Relaxed structures from a DFT study of HBr adsorbed on hydroxylated wurtzite ZnO(0001), with 5.6 bridging OH per nm²

They can include metastable forms and reference structures, such as a clean host or a free molecule. Learned potentials proposed many of the starting structures, and made any amorphous part.

A slab (BrH13O54Zn48), relaxed in r2SCAN+rVV10 with the first 54 atoms held:
116
Lattice="11.174 0 0 -5.587 9.677 0 0 0 29" pbc="T T F"
H 0.863 1.576 5
H 6.45 1.576 5
H 0.863 4.802 5
H 6.45 4.801 5
H 0.863 8.027 5
H 6.45 8.027 5
O 0.86 1.577 5.964
O 6.447 1.577 5.964
O 3.672 3.197 5.997
O 9.259 3.197 5.997
O 0.86 4.803 5.964
O 6.447 4.803 5.964
O -1.915 6.423 5.997
O 3.672 6.423 5.997
O 0.86 8.028 5.964
O 6.447 8.029 5.964
O -1.915 9.648 5.997
O 3.672 9.649 5.997
Zn 4.475 1.585 6.592
Zn 10.062 1.585 6.592
Zn 1.898 3.19 6.626
Zn 7.486 3.19 6.626
Zn -1.112 4.81 6.592
Zn 4.475 4.81 6.592
Zn -3.688 6.416 6.626
Zn 1.899 6.416 6.626
Zn -1.112 8.036 6.592
Zn 4.475 8.036 6.592
Zn -3.688 9.642 6.626
Zn 1.898 9.642 6.626
O 4.606 1.587 8.586
O 10.193 1.587 8.586
O 1.752 3.179 8.559
O 7.339 3.179 8.559
O -0.981 4.812 8.586
O 4.606 4.812 8.586
O 1.752 6.405 8.559
O 7.339 6.405 8.559
O -0.981 8.038 8.586
O 4.606 8.038 8.586
O -3.836 9.63 8.559
O 1.752 9.63 8.559
Zn 3.638 3.2 9.166
Zn 9.225 3.2 9.166
Zn -1.949 6.425 9.166
Zn 3.638 6.425 9.166
Zn -1.949 9.651 9.166
Zn 3.638 9.651 9.166
Zn 0.864 1.565 9.272
Zn 6.451 1.565 9.272
Zn 0.864 4.791 9.272
Zn 6.451 4.79 9.272
Zn 0.864 8.016 9.272
Zn 6.451 8.016 9.272
O 3.585 3.183 11.137
O 9.18 3.188 11.133
O 3.616 6.388 11.131
O -1.962 6.455 11.135
O 3.6 9.626 11.117
O 0.83 1.588 11.212
O 6.482 1.595 11.236
O 0.878 4.788 11.209
O 6.464 4.833 11.242
O 0.903 7.992 11.221
O 6.444 8.026 11.209
O -1.969 9.654 11.173
Zn 4.583 1.619 11.733
Zn -1.025 4.806 11.682
Zn -0.976 8.034 11.747
Zn 4.536 8.018 11.736
Zn 10.107 1.559 11.76
Zn 4.547 4.783 11.758
Zn 1.763 3.177 11.937
Zn 7.382 3.226 11.923
Zn 1.812 6.371 11.931
Zn 7.399 6.456 11.905
Zn 1.8 9.619 11.903
Zn -3.857 9.655 11.853
O -1.08 4.824 13.6
O 9.998 1.515 13.686
O 4.62 1.606 13.711
O 4.554 4.691 13.702
O 4.52 7.979 13.657
O -0.919 8.123 13.73
O -3.833 9.67 13.832
O 1.713 3.13 13.897
O 1.857 6.268 13.901
O -3.701 6.546 13.896
O 1.765 9.6 13.859
Zn 3.628 0.013 13.982
O 7.369 3.312 13.953
Zn 9.301 3.207 14.341
Zn -1.806 6.469 14.344
Zn 6.478 1.579 14.376
Zn 3.591 3.151 14.449
Zn 6.369 4.965 14.404
Zn 3.746 6.357 14.414
Zn 3.67 9.542 14.503
Zn 0.624 1.566 14.591
Zn 0.667 4.747 14.563
Zn 0.898 7.881 14.594
Zn 6.284 8.072 14.562
O -0.327 3.204 15.7
O 5.427 6.305 15.676
O -0.275 6.38 15.675
O 5.468 9.625 15.699
O 3.924 2.694 16.304
O 6.216 1.793 16.351
H 5.216 2.158 16.461
H 5.326 6.255 16.63
H -0.289 6.452 16.633
Br 2.404 8.352 16.646
H 5.303 9.576 16.645
H -0.454 3.221 16.653
H 6.351 0.978 16.849
H 3.663 3.32 16.982

A slab (BrH13O54Zn48), relaxed in r2SCAN+rVV10 with the first 54 atoms held:
116
Lattice="11.174 0 0 -5.587 9.677 0 0 0 29" pbc="T T F"
H 0.863 1.576 5
H 6.45 1.576 5
H 0.863 4.802 5
H 6.45 4.801 5
H 0.863 8.027 5
H 6.45 8.027 5
O 0.86 1.577 5.964
O 6.447 1.577 5.964
O 3.672 3.197 5.997
O 9.259 3.197 5.997
O 0.86 4.803 5.964
O 6.447 4.803 5.964
O -1.915 6.423 5.997
O 3.672 6.423 5.997
O 0.86 8.028 5.964
O 6.447 8.029 5.964
O -1.915 9.648 5.997
O 3.672 9.649 5.997
Zn 4.475 1.585 6.592
Zn 10.062 1.585 6.592
Zn 1.898 3.19 6.626
Zn 7.486 3.19 6.626
Zn -1.112 4.81 6.592
Zn 4.475 4.81 6.592
Zn -3.688 6.416 6.626
Zn 1.899 6.416 6.626
Zn -1.112 8.036 6.592
Zn 4.475 8.036 6.592
Zn -3.688 9.642 6.626
Zn 1.898 9.642 6.626
O 4.606 1.587 8.586
O 10.193 1.587 8.586
O 1.752 3.179 8.559
O 7.339 3.179 8.559
O -0.981 4.812 8.586
O 4.606 4.812 8.586
O 1.752 6.405 8.559
O 7.339 6.405 8.559
O -0.981 8.038 8.586
O 4.606 8.038 8.586
O -3.836 9.63 8.559
O 1.752 9.63 8.559
Zn 3.638 3.2 9.166
Zn 9.225 3.2 9.166
Zn -1.949 6.425 9.166
Zn 3.638 6.425 9.166
Zn -1.949 9.651 9.166
Zn 3.638 9.651 9.166
Zn 0.864 1.565 9.272
Zn 6.451 1.565 9.272
Zn 0.864 4.791 9.272
Zn 6.451 4.79 9.272
Zn 0.864 8.016 9.272
Zn 6.451 8.016 9.272
O 3.629 0.001 11.133
O 3.589 3.144 11.141
O 9.179 3.181 11.116
O -2.004 6.413 11.119
O 3.582 6.402 11.135
O 3.591 9.612 11.133
O 0.854 1.583 11.218
O 6.481 1.569 11.247
O 0.876 4.818 11.219
O 6.463 4.839 11.228
O 0.89 8.009 11.218
O 6.474 8.067 11.242
Zn 10.121 1.563 11.708
Zn -1.034 4.797 11.691
Zn 4.538 4.778 11.667
Zn -1.024 8.031 11.669
Zn 4.552 8.005 11.709
Zn 4.589 1.58 11.806
Zn 1.825 0.017 11.913
Zn 1.755 3.198 11.913
Zn 7.376 3.214 11.897
Zn 7.381 6.452 11.921
Zn 1.786 9.606 11.945
Zn 1.774 6.411 11.985
O 10.042 1.518 13.633
O 4.529 4.69 13.593
O -1.106 4.762 13.604
O -1.081 7.999 13.57
O 4.565 7.924 13.659
O 4.662 1.591 13.784
O 1.88 0.094 13.907
O 1.714 3.195 13.889
O 7.358 3.303 13.886
O 1.801 9.55 13.947
O 1.798 6.386 13.977
O 7.365 6.529 13.968
Zn 3.595 3.129 14.297
Zn 3.705 6.311 14.339
Zn -1.87 6.399 14.319
Zn 9.265 3.16 14.377
Zn 6.309 4.907 14.389
Zn 6.37 8.2 14.379
Zn -1.808 9.61 14.425
Zn 3.707 9.552 14.357
Zn 6.506 1.567 14.476
Zn 0.636 1.601 14.559
Zn 0.635 4.77 14.594
Zn 0.619 7.962 14.632
O -0.323 3.112 15.69
O -0.343 6.271 15.676
O 5.351 9.526 15.66
O 5.041 5.762 15.847
O -0.564 9.119 15.879
O 3.97 3.435 16.307
H 4.372 4.36 16.306
H 5.396 0.107 16.47
H 4.695 2.869 16.629
H -0.472 3.094 16.639
H 5.327 6.333 16.567
H -0.445 6.466 16.611
H 5.284 9.538 16.619
Br 7.016 2.033 16.831

A slab (BrH13O54Zn48), relaxed in r2SCAN+rVV10 with the first 54 atoms held:
116
Lattice="11.174 0 0 -5.587 9.677 0 0 0 29" pbc="T T F"
H 0.863 1.576 5
H 6.45 1.576 5
H 0.863 4.802 5
H 6.45 4.801 5
H 0.863 8.027 5
H 6.45 8.027 5
O 0.86 1.577 5.964
O 6.447 1.577 5.964
O 3.672 3.197 5.997
O 9.259 3.197 5.997
O 0.86 4.803 5.964
O 6.447 4.803 5.964
O -1.915 6.423 5.997
O 3.672 6.423 5.997
O 0.86 8.028 5.964
O 6.447 8.029 5.964
O -1.915 9.648 5.997
O 3.672 9.649 5.997
Zn 4.475 1.585 6.592
Zn 10.062 1.585 6.592
Zn 1.898 3.19 6.626
Zn 7.486 3.19 6.626
Zn -1.112 4.81 6.592
Zn 4.475 4.81 6.592
Zn -3.688 6.416 6.626
Zn 1.899 6.416 6.626
Zn -1.112 8.036 6.592
Zn 4.475 8.036 6.592
Zn -3.688 9.642 6.626
Zn 1.898 9.642 6.626
O 4.606 1.587 8.586
O 10.193 1.587 8.586
O 1.752 3.179 8.559
O 7.339 3.179 8.559
O -0.981 4.812 8.586
O 4.606 4.812 8.586
O 1.752 6.405 8.559
O 7.339 6.405 8.559
O -0.981 8.038 8.586
O 4.606 8.038 8.586
O -3.836 9.63 8.559
O 1.752 9.63 8.559
Zn 3.638 3.2 9.166
Zn 9.225 3.2 9.166
Zn -1.949 6.425 9.166
Zn 3.638 6.425 9.166
Zn -1.949 9.651 9.166
Zn 3.638 9.651 9.166
Zn 0.864 1.565 9.272
Zn 6.451 1.565 9.272
Zn 0.864 4.791 9.272
Zn 6.451 4.79 9.272
Zn 0.864 8.016 9.272
Zn 6.451 8.016 9.272
O 3.59 3.169 11.12
O -1.983 6.442 11.14
O 3.57 6.387 11.116
O 3.624 9.64 11.125
O -1.978 9.66 11.119
O 0.855 1.597 11.214
O 9.171 3.16 11.163
O 0.851 4.83 11.216
O 6.501 4.804 11.246
O 0.871 8.019 11.229
O 6.478 8.035 11.214
O 6.477 1.571 11.252
Zn 4.562 4.787 11.648
Zn 4.559 1.574 11.743
Zn -1.053 4.801 11.7
Zn 4.555 7.999 11.654
Zn 10.15 1.558 11.791
Zn -1.031 8.063 11.75
Zn 1.762 3.216 11.882
Zn 7.388 6.447 11.926
Zn 1.82 9.608 11.906
Zn -3.79 9.673 11.889
Zn 7.369 3.179 11.976
Zn 1.774 6.415 11.964
O 4.581 4.705 13.566
O -1.149 4.797 13.629
O 4.562 7.873 13.56
O 10.158 1.493 13.747
O 4.57 1.604 13.686
O -1.085 8.127 13.683
O 1.784 0.044 13.839
O 1.749 3.297 13.848
O 1.904 9.555 13.883
O 1.792 6.406 13.957
O 7.384 6.503 13.97
O 7.329 3.174 14.076
Zn 3.623 3.176 14.274
Zn 3.709 6.308 14.324
Zn -1.858 6.469 14.332
Zn 6.379 1.427 14.429
Zn 9.301 3.142 14.374
Zn 6.32 4.91 14.403
Zn 6.324 8.158 14.408
Zn 3.795 9.484 14.391
Zn 3.676 0.049 14.521
Zn 0.815 1.693 14.578
Zn 0.626 4.836 14.573
Zn 0.698 8.029 14.592
O 5.52 0.028 15.697
O -0.296 3.23 15.694
O -0.303 6.437 15.695
O 5.008 5.843 15.844
O 5.086 8.892 15.848
O 4.353 3.424 16.182
H 4.516 4.405 16.343
H 5.216 6.614 16.387
H 5.48 9.501 16.484
H 5.407 0.13 16.646
H -0.425 6.426 16.648
Br 2.303 1.041 16.714
H -0.301 3.17 16.654
H 3.769 3.02 16.841

A slab (BrH13O54Zn48), relaxed in r2SCAN+rVV10 with the first 54 atoms held:
116
Lattice="11.174 0 0 -5.587 9.677 0 0 0 29" pbc="T T F"
H 0.863 1.576 5
H 6.45 1.576 5
H 0.863 4.802 5
H 6.45 4.801 5
H 0.863 8.027 5
H 6.45 8.027 5
O 0.86 1.577 5.964
O 6.447 1.577 5.964
O 3.672 3.197 5.997
O 9.259 3.197 5.997
O 0.86 4.803 5.964
O 6.447 4.803 5.964
O -1.915 6.423 5.997
O 3.672 6.423 5.997
O 0.86 8.028 5.964
O 6.447 8.029 5.964
O -1.915 9.648 5.997
O 3.672 9.649 5.997
Zn 4.475 1.585 6.592
Zn 10.062 1.585 6.592
Zn 1.898 3.19 6.626
Zn 7.486 3.19 6.626
Zn -1.112 4.81 6.592
Zn 4.475 4.81 6.592
Zn -3.688 6.416 6.626
Zn 1.899 6.416 6.626
Zn -1.112 8.036 6.592
Zn 4.475 8.036 6.592
Zn -3.688 9.642 6.626
Zn 1.898 9.642 6.626
O 4.606 1.587 8.586
O 10.193 1.587 8.586
O 1.752 3.179 8.559
O 7.339 3.179 8.559
O -0.981 4.812 8.586
O 4.606 4.812 8.586
O 1.752 6.405 8.559
O 7.339 6.405 8.559
O -0.981 8.038 8.586
O 4.606 8.038 8.586
O -3.836 9.63 8.559
O 1.752 9.63 8.559
Zn 3.638 3.2 9.166
Zn 9.225 3.2 9.166
Zn -1.949 6.425 9.166
Zn 3.638 6.425 9.166
Zn -1.949 9.651 9.166
Zn 3.638 9.651 9.166
Zn 0.864 1.565 9.272
Zn 6.451 1.565 9.272
Zn 0.864 4.791 9.272
Zn 6.451 4.79 9.272
Zn 0.864 8.016 9.272
Zn 6.451 8.016 9.272
O 3.625 3.19 11.125
O 9.196 3.21 11.119
O -1.997 6.396 11.12
O -2.017 9.614 11.116
O 3.604 9.67 11.14
O 0.872 1.569 11.229
O 6.477 1.585 11.214
O 6.442 4.824 11.214
O 3.584 6.387 11.163
O 0.914 8.031 11.246
O 6.438 8.057 11.216
O 0.89 4.798 11.252
Zn -1.025 8.015 11.648
Zn 4.554 1.55 11.655
Zn -1.028 4.801 11.742
Zn 4.534 8.028 11.7
Zn 10.143 1.613 11.75
Zn 4.563 4.785 11.791
Zn 1.82 3.158 11.907
Zn 7.384 3.223 11.889
Zn 7.349 6.443 11.883
Zn 1.8 9.674 11.926
Zn 1.782 6.405 11.976
Zn -3.813 9.642 11.964
O 4.562 1.424 13.562
O -1.006 7.933 13.566
O 4.438 8.027 13.629
O 10.089 1.679 13.683
O 4.571 4.722 13.747
O -1.017 4.832 13.686
O 7.372 3.272 13.839
O 7.335 6.525 13.849
O 1.904 3.106 13.884
O 7.384 0.054 13.97
O -3.795 9.634 13.957
O 1.742 6.402 14.076
Zn 9.315 0.021 14.332
Zn -1.964 6.405 14.273
Zn -1.878 9.537 14.326
Zn 6.324 1.71 14.409
Zn 3.795 3.037 14.391
Zn 0.791 4.655 14.43
Zn 3.714 6.371 14.374
Zn 0.733 8.138 14.402
Zn 9.263 3.278 14.521
Zn 0.698 1.581 14.592
Zn 6.401 4.921 14.579
Zn 6.213 8.065 14.572
O -0.068 3.256 15.697
O 5.29 6.46 15.695
O 5.284 9.666 15.695
O 5.089 2.451 15.847
O -0.58 9.066 15.846
O -1.235 6.648 16.183
H -1.069 7.629 16.344
H 5.218 0.152 16.399
H 5.485 3.059 16.481
H -0.185 3.36 16.646
H 5.163 9.656 16.648
Br 7.885 4.27 16.716
H 5.281 6.404 16.654
H -1.823 6.248 16.84

A slab (BrH13O54Zn48), relaxed in r2SCAN+rVV10 with the first 54 atoms held:
116
Lattice="11.174 0 0 -5.587 9.677 0 0 0 29" pbc="T T F"
H 0.863 1.576 5
H 6.45 1.576 5
H 0.863 4.802 5
H 6.45 4.801 5
H 0.863 8.027 5
H 6.45 8.027 5
O 0.86 1.577 5.964
O 6.447 1.577 5.964
O 3.672 3.197 5.997
O 9.259 3.197 5.997
O 0.86 4.803 5.964
O 6.447 4.803 5.964
O -1.915 6.423 5.997
O 3.672 6.423 5.997
O 0.86 8.028 5.964
O 6.447 8.029 5.964
O -1.915 9.648 5.997
O 3.672 9.649 5.997
Zn 4.475 1.585 6.592
Zn 10.062 1.585 6.592
Zn 1.898 3.19 6.626
Zn 7.486 3.19 6.626
Zn -1.112 4.81 6.592
Zn 4.475 4.81 6.592
Zn -3.688 6.416 6.626
Zn 1.899 6.416 6.626
Zn -1.112 8.036 6.592
Zn 4.475 8.036 6.592
Zn -3.688 9.642 6.626
Zn 1.898 9.642 6.626
O 4.606 1.587 8.586
O 10.193 1.587 8.586
O 1.752 3.179 8.559
O 7.339 3.179 8.559
O -0.981 4.812 8.586
O 4.606 4.812 8.586
O 1.752 6.405 8.559
O 7.339 6.405 8.559
O -0.981 8.038 8.586
O 4.606 8.038 8.586
O -3.836 9.63 8.559
O 1.752 9.63 8.559
Zn 3.638 3.2 9.166
Zn 9.225 3.2 9.166
Zn -1.949 6.425 9.166
Zn 3.638 6.425 9.166
Zn -1.949 9.651 9.166
Zn 3.638 9.651 9.166
Zn 0.864 1.565 9.272
Zn 6.451 1.565 9.272
Zn 0.864 4.791 9.272
Zn 6.451 4.79 9.272
Zn 0.864 8.016 9.272
Zn 6.451 8.016 9.272
O 3.571 3.161 11.116
O 9.191 3.217 11.14
O -1.977 6.434 11.118
O 3.625 6.414 11.125
O -1.996 9.62 11.12
O 0.851 1.604 11.216
O 6.502 1.577 11.246
O 0.872 4.793 11.229
O 6.478 4.808 11.214
O 6.442 8.049 11.214
O 3.585 9.611 11.163
O 0.891 8.021 11.252
Zn 4.562 1.562 11.648
Zn 10.122 1.575 11.7
Zn 4.555 4.773 11.656
Zn -1.027 8.025 11.743
Zn -1.031 4.837 11.751
Zn 4.563 8.009 11.79
Zn 7.388 3.22 11.925
Zn 1.82 6.381 11.907
Zn 7.384 6.447 11.888
Zn -3.824 9.667 11.882
Zn 1.775 3.189 11.965
Zn 1.782 9.629 11.976
O 4.582 1.479 13.566
O 10.027 1.572 13.629
O 4.563 4.646 13.562
O -1.084 4.902 13.684
O 4.571 7.945 13.746
O -1.016 8.054 13.686
O 1.749 0.07 13.849
O 7.372 6.495 13.837
O 1.905 6.328 13.883
O 1.794 3.179 13.957
O 7.385 3.277 13.97
O 1.743 9.625 14.076
Zn 3.71 3.082 14.327
Zn -1.857 3.243 14.332
Zn -1.963 9.627 14.272
Zn 6.322 1.683 14.401
Zn 6.326 4.932 14.408
Zn 3.796 6.259 14.39
Zn 0.792 7.877 14.431
Zn 3.715 9.594 14.374
Zn -1.91 6.5 14.523
Zn 0.627 1.61 14.572
Zn 0.699 4.803 14.592
Zn 6.402 8.143 14.575
O 10.88 0.003 15.695
O -0.302 3.211 15.695
O -0.064 6.479 15.698
O 5.009 2.61 15.846
O 5.092 5.673 15.846
O 4.351 0.191 16.183
H 4.517 1.172 16.346
H 5.221 3.374 16.397
H 5.489 6.282 16.48
H -0.423 3.204 16.648
H -0.184 6.582 16.646
Br -3.283 7.483 16.715
H 5.282 9.627 16.654
H -1.823 9.465 16.839

A slab (BrH13O54Zn48), relaxed in r2SCAN+rVV10 with the first 54 atoms held:
116
Lattice="11.174 0 0 -5.587 9.677 0 0 0 29" pbc="T T F"
H 0.863 1.576 5
H 6.45 1.576 5
H 0.863 4.802 5
H 6.45 4.801 5
H 0.863 8.027 5
H 6.45 8.027 5
O 0.86 1.577 5.964
O 6.447 1.577 5.964
O 3.672 3.197 5.997
O 9.259 3.197 5.997
O 0.86 4.803 5.964
O 6.447 4.803 5.964
O -1.915 6.423 5.997
O 3.672 6.423 5.997
O 0.86 8.028 5.964
O 6.447 8.029 5.964
O -1.915 9.648 5.997
O 3.672 9.649 5.997
Zn 4.475 1.585 6.592
Zn 10.062 1.585 6.592
Zn 1.898 3.19 6.626
Zn 7.486 3.19 6.626
Zn -1.112 4.81 6.592
Zn 4.475 4.81 6.592
Zn -3.688 6.416 6.626
Zn 1.899 6.416 6.626
Zn -1.112 8.036 6.592
Zn 4.475 8.036 6.592
Zn -3.688 9.642 6.626
Zn 1.898 9.642 6.626
O 4.606 1.587 8.586
O 10.193 1.587 8.586
O 1.752 3.179 8.559
O 7.339 3.179 8.559
O -0.981 4.812 8.586
O 4.606 4.812 8.586
O 1.752 6.405 8.559
O 7.339 6.405 8.559
O -0.981 8.038 8.586
O 4.606 8.038 8.586
O -3.836 9.63 8.559
O 1.752 9.63 8.559
Zn 3.638 3.2 9.166
Zn 9.225 3.2 9.166
Zn -1.949 6.425 9.166
Zn 3.638 6.425 9.166
Zn -1.949 9.651 9.166
Zn 3.638 9.651 9.166
Zn 0.864 1.565 9.272
Zn 6.451 1.565 9.272
Zn 0.864 4.791 9.272
Zn 6.451 4.79 9.272
Zn 0.864 8.016 9.272
Zn 6.451 8.016 9.272
O 3.605 3.218 11.141
O 9.157 3.162 11.116
O -1.962 6.415 11.125
O 3.609 6.435 11.118
O 3.591 9.621 11.12
O 0.915 1.578 11.246
O 6.438 1.605 11.216
O 0.891 4.809 11.214
O 6.458 4.793 11.229
O 0.855 8.05 11.214
O -2.002 9.612 11.163
O 6.478 8.022 11.252
Zn 10.149 1.563 11.648
Zn 4.535 1.576 11.7
Zn -1.032 4.774 11.655
Zn 4.559 8.026 11.744
Zn 4.556 4.839 11.752
Zn -1.024 8.01 11.791
Zn 1.802 3.221 11.925
Zn 1.797 6.448 11.888
Zn 7.407 6.382 11.906
Zn 1.763 9.668 11.882
Zn 7.362 3.19 11.965
Zn -3.804 9.63 11.976
O 10.169 1.481 13.566
O 4.44 1.575 13.63
O -1.024 4.649 13.562
O 4.503 4.905 13.685
O -1.015 7.947 13.747
O 4.572 8.056 13.687
O 7.337 0.072 13.849
O 1.784 6.495 13.837
O 7.493 6.329 13.882
O 7.381 3.181 13.957
O 1.798 3.278 13.97
O -3.844 9.626 14.076
Zn 9.297 3.084 14.327
Zn 3.73 3.246 14.332
Zn 3.625 9.629 14.274
Zn 0.735 1.685 14.401
Zn 0.738 4.932 14.408
Zn -1.791 6.261 14.389
Zn 6.38 7.878 14.431
Zn -1.871 9.596 14.374
Zn 3.677 6.503 14.526
Zn 6.215 1.612 14.573
Zn 6.287 4.805 14.593
Zn 0.816 8.145 14.576
O 5.294 0.005 15.695
O 5.286 3.214 15.696
O 5.528 6.481 15.699
O -0.578 2.615 15.846
O -0.498 5.672 15.848
O 9.942 0.198 16.18
H 10.112 1.18 16.341
H -0.368 3.381 16.395
H -0.102 6.281 16.483
H 5.165 3.21 16.649
H 5.41 6.587 16.648
Br 2.311 7.484 16.71
H -0.305 9.634 16.655
H 3.772 9.477 16.843

A slab (BrH13O54Zn48), relaxed in r2SCAN+rVV10 with the first 54 atoms held:
116
Lattice="11.174 0 0 -5.587 9.677 0 0 0 29" pbc="T T F"
H 0.863 1.576 5
H 6.45 1.576 5
H 0.863 4.802 5
H 6.45 4.801 5
H 0.863 8.027 5
H 6.45 8.027 5
O 0.86 1.577 5.964
O 6.447 1.577 5.964
O 3.672 3.197 5.997
O 9.259 3.197 5.997
O 0.86 4.803 5.964
O 6.447 4.803 5.964
O -1.915 6.423 5.997
O 3.672 6.423 5.997
O 0.86 8.028 5.964
O 6.447 8.029 5.964
O -1.915 9.648 5.997
O 3.672 9.649 5.997
Zn 4.475 1.585 6.592
Zn 10.062 1.585 6.592
Zn 1.898 3.19 6.626
Zn 7.486 3.19 6.626
Zn -1.112 4.81 6.592
Zn 4.475 4.81 6.592
Zn -3.688 6.416 6.626
Zn 1.899 6.416 6.626
Zn -1.112 8.036 6.592
Zn 4.475 8.036 6.592
Zn -3.688 9.642 6.626
Zn 1.898 9.642 6.626
O 4.606 1.587 8.586
O 10.193 1.587 8.586
O 1.752 3.179 8.559
O 7.339 3.179 8.559
O -0.981 4.812 8.586
O 4.606 4.812 8.586
O 1.752 6.405 8.559
O 7.339 6.405 8.559
O -0.981 8.038 8.586
O 4.606 8.038 8.586
O -3.836 9.63 8.559
O 1.752 9.63 8.559
Zn 3.638 3.2 9.166
Zn 9.225 3.2 9.166
Zn -1.949 6.425 9.166
Zn 3.638 6.425 9.166
Zn -1.949 9.651 9.166
Zn 3.638 9.651 9.166
Zn 0.864 1.565 9.272
Zn 6.451 1.565 9.272
Zn 0.864 4.791 9.272
Zn 6.451 4.79 9.272
Zn 0.864 8.016 9.272
Zn 6.451 8.016 9.272
O 3.573 3.2 11.141
O 9.168 3.18 11.124
O -1.99 6.375 11.146
O 3.609 6.456 11.135
O -1.96 9.619 11.115
O 3.599 9.662 11.12
O 0.915 1.576 11.229
O 6.456 1.564 11.213
O 6.45 4.829 11.214
O 0.897 8.045 11.218
O 6.451 8.004 11.228
O 0.866 4.803 11.265
Zn 4.553 1.58 11.687
Zn 10.16 1.579 11.696
Zn 4.546 4.821 11.688
Zn -1.012 7.996 11.677
Zn -1.052 4.76 11.765
Zn 4.55 8.078 11.772
Zn 7.337 3.198 11.882
Zn 1.8 6.441 11.904
Zn -3.775 9.603 11.87
Zn 1.778 3.189 11.97
Zn 7.372 6.413 11.966
Zn 1.81 9.655 11.958
O -0.92 1.633 13.606
O 4.496 1.57 13.615
O 4.465 4.837 13.617
O -1.008 7.926 13.604
O -1.09 4.638 13.731
O 4.501 8.174 13.706
O 7.244 3.235 13.835
O -3.685 9.543 13.84
O 7.398 0.008 13.93
O 1.821 6.475 13.911
O 7.4 6.408 13.97
O 1.754 3.201 14.058
Zn 3.717 3.195 14.334
Zn -1.859 6.343 14.343
Zn 3.735 6.502 14.306
Zn -1.806 9.569 14.284
Zn 0.836 1.428 14.394
Zn 9.121 3.053 14.351
Zn 0.73 4.904 14.422
Zn 6.272 1.59 14.522
Zn 6.227 4.818 14.546
Zn 0.734 8.079 14.524
Zn 9.311 0.165 14.553
Zn 6.289 8.026 14.584
O 0.018 0.003 15.696
O 5.278 3.178 15.705
O -0.251 6.295 15.691
O 5.29 6.412 15.695
O -0.282 9.577 15.678
O 8.911 1.821 15.917
H 8.118 1.931 16.45
H -0.082 0.167 16.637
H -0.381 6.107 16.625
H 5.18 6.429 16.649
H -0.436 9.487 16.622
H 5.139 3.175 16.656
Br -0.005 3.075 17.221
H 1.175 3.717 17.718

A slab (BrH13O54Zn48), relaxed in r2SCAN+rVV10 with the first 54 atoms held:
116
Lattice="11.174 0 0 -5.587 9.677 0 0 0 29" pbc="T T F"
H 0.863 1.576 5
H 6.45 1.576 5
H 0.863 4.802 5
H 6.45 4.801 5
H 0.863 8.027 5
H 6.45 8.027 5
O 0.86 1.577 5.964
O 6.447 1.577 5.964
O 3.672 3.197 5.997
O 9.259 3.197 5.997
O 0.86 4.803 5.964
O 6.447 4.803 5.964
O -1.915 6.423 5.997
O 3.672 6.423 5.997
O 0.86 8.028 5.964
O 6.447 8.029 5.964
O -1.915 9.648 5.997
O 3.672 9.649 5.997
Zn 4.475 1.585 6.592
Zn 10.062 1.585 6.592
Zn 1.898 3.19 6.626
Zn 7.486 3.19 6.626
Zn -1.112 4.81 6.592
Zn 4.475 4.81 6.592
Zn -3.688 6.416 6.626
Zn 1.899 6.416 6.626
Zn -1.112 8.036 6.592
Zn 4.475 8.036 6.592
Zn -3.688 9.642 6.626
Zn 1.898 9.642 6.626
O 4.606 1.587 8.586
O 10.193 1.587 8.586
O 1.752 3.179 8.559
O 7.339 3.179 8.559
O -0.981 4.812 8.586
O 4.606 4.812 8.586
O 1.752 6.405 8.559
O 7.339 6.405 8.559
O -0.981 8.038 8.586
O 4.606 8.038 8.586
O -3.836 9.63 8.559
O 1.752 9.63 8.559
Zn 3.638 3.2 9.166
Zn 9.225 3.2 9.166
Zn -1.949 6.425 9.166
Zn 3.638 6.425 9.166
Zn -1.949 9.651 9.166
Zn 3.638 9.651 9.166
Zn 0.864 1.565 9.272
Zn 6.451 1.565 9.272
Zn 0.864 4.791 9.272
Zn 6.451 4.79 9.272
Zn 0.864 8.016 9.272
Zn 6.451 8.016 9.272
O 3.57 3.224 11.116
O 9.191 3.169 11.14
O 3.59 6.442 11.12
O -1.962 9.648 11.125
O 3.609 9.628 11.118
O 0.872 1.583 11.228
O 6.477 1.567 11.214
O 0.851 4.771 11.216
O 6.502 4.798 11.246
O -2.003 6.452 11.163
O 0.855 8.004 11.215
O 6.478 8.03 11.252
Zn 4.562 4.824 11.648
Zn 10.143 1.549 11.749
Zn 4.554 1.613 11.655
Zn -1.053 4.811 11.7
Zn 4.559 8.037 11.741
Zn -1.024 8.053 11.792
Zn 7.388 3.155 11.925
Zn 1.763 6.385 11.882
Zn 1.797 9.605 11.889
Zn -3.768 9.671 11.907
Zn 1.775 3.187 11.965
Zn 7.369 6.424 11.976
O 4.562 1.735 13.562
O -1.148 4.811 13.63
O 4.581 4.903 13.566
O 10.09 1.482 13.682
O 4.57 8.004 13.684
O -1.016 8.115 13.748
O 1.75 6.309 13.849
O 1.785 9.562 13.838
O 1.903 0.051 13.884
O 7.384 3.102 13.97
O 1.793 3.2 13.957
O 7.329 6.431 14.077
Zn 9.316 3.139 14.331
Zn 3.71 3.3 14.327
Zn 3.624 6.432 14.273
Zn 3.794 0.124 14.391
Zn 6.325 1.448 14.408
Zn 6.32 4.696 14.403
Zn -1.873 6.466 14.375
Zn 6.377 8.179 14.431
Zn 3.677 9.559 14.518
Zn 0.698 1.577 14.593
Zn 0.626 4.77 14.573
Zn 0.815 7.912 14.576
O -0.303 3.171 15.695
O -0.294 6.377 15.695
O 5.517 9.58 15.697
O 5.087 0.713 15.847
O 5.009 3.772 15.846
O 4.353 6.192 16.183
H 4.518 5.212 16.348
H 5.22 3.007 16.395
H 5.477 0.107 16.488
H -0.423 3.182 16.648
H 5.391 9.474 16.644
H -0.301 6.436 16.654
Br 2.299 8.568 16.716
H 3.763 6.595 16.838
